Pd2NiTe6 (P-31m)

The starting structure is a guess, made by putting other elements into another crystal's structure, and relaxing or resizing it with learned potentials.

Method
Our DFT code relaxed the cell in r2SCAN, with our DFT code's soft PAW datasets, plane waves to 500 eV, Gaussian smearing of 0.1 eV. That geometry also served for the hybrid HSE06 (our DFT code). A copy was also relaxed with PBEsol (our DFT code) and the machine-learned potential PET-OMat-S.

Computing times, on virtual CPUs of a shared AMD EPYC server
Method | k-points | One run
r2SCAN (our DFT code) | 5×5×6 | 58 s on 1 CPU
r2SCAN (VASP) | 5×5×6 | not given
PBEsol (our DFT code) | 5×5×6 | 28 s on 1 CPU
r2SCAN+rVV10 (our DFT code) | 5×5×6 | 42 s on 1 CPU
HSE06 (our DFT code) | 5×5×6 | 69 s on 6 CPUs
PET-OMat-S | n/a | under 1 s on 1 CPU
PBEsol+DMFT (w2dynamics) | 6×6×6 | not given
One run is the wall time to compute the 9-atom cell from scratch, at fixed geometry with those k-points, plus any analysis of its bands, orbitals and charges, which differs between methods. DMFT's k-points and times are for primitive cells, which can have fewer atoms, and one run covers its bands and all the iterations of its loop.

The properties listed below are for a state with no moment on Ni. HSE06 tends to make a metal's bands too wide and its moments too large, so a GGA is often nearer to measurement. The density of states is a broadened average over interpolated bands, and can be 20% or more from the value at the Fermi level itself.

Properties
Formation energy (eV/atom): r2SCAN gives −0.300, PBEsol gives −0.330, PET-OMat-S gives −0.309
Volume per atom (Å³): r2SCAN gives 24.59, PBEsol gives 23.32, PET-OMat-S gives 24.61
Bulk modulus (GPa): PBEsol gives 65, PET-OMat-S gives 54
Density of states at E_F (states/eV per atom): r2SCAN gives 0.40, HSE06 gives 0.33, PBEsol gives 0.42
Shear modulus (GPa): PBEsol gives 29, PET-OMat-S gives 22
Debye temperature from elasticity (K): PBEsol gives 221, PET-OMat-S gives 194

It has no band gap in r2SCAN. It has none in HSE06 either. With 7×7×8 k-points in place of 5×5×6, r2SCAN gives a density of states at E_F of 0.44 states/eV per atom. Dynamical mean-field theory (PBEsol+DMFT in w2dynamics; U = 8.5 eV and J = 0.93 eV on Ni d; U = 5.1 eV and J = 0.7 eV on Pd d; a static U of 2 eV on Te p) describes the paramagnet at 600 K. Such results depend on U and J, and some true Mott insulators stay metals. The paramagnet is a Fermi liquid. It has a mass enhancement of 1.1 and no large unscreened d moment.

Stability
At 0 K, PBEsol finds no imaginary vibration at the zone centre.

Structure
data_Pd2NiTe6
_symmetry_space_group_name_H-M 'P-31m'
_symmetry_Int_Tables_number 162
_cell_length_a 6.937
_cell_length_b 6.937
_cell_length_c 5.31
_cell_angle_alpha 90
_cell_angle_beta 90
_cell_angle_gamma 120
loop_
_atom_site_label
_atom_site_fract_x
_atom_site_fract_y
_atom_site_fract_z
Ni1 0 0 0
Pd1 0.3333 0.6667 0
Te1 0 0.32 0.2527